Relaxed point defects in LaCaNi4 (F-43m)

Each is one defect in a periodic cell, named by the atoms that it adds and removes. Nearby atoms may have rearranged, and its site needn't be the most stable one. Unless it was free, the lattice is the bulk crystal's, which may come from another functional.

One interstitial H atom (Ca2HLa2Ni8), relaxed in r2SCAN with the lattice free:
13
Lattice="-3.6377 0 3.6377 3.6377 0 3.6377 0 7.271 0" pbc="T T T"
Ni 0.899 4.536 0.922
Ca 1.807 1.799 1.83
Ni 2.715 4.536 2.738
Ni 0.899 6.333 2.738
Ni -0.874 0.82 2.787
La -0.012 3.646 3.649
La 3.626 7.223 3.649
Ni 0.85 0.82 4.51
Ni 2.764 2.778 4.51
Ni -0.923 6.333 4.559
H 1.807 1.799 5.468
Ca 1.807 5.434 5.468
Ni 0.85 2.778 6.425
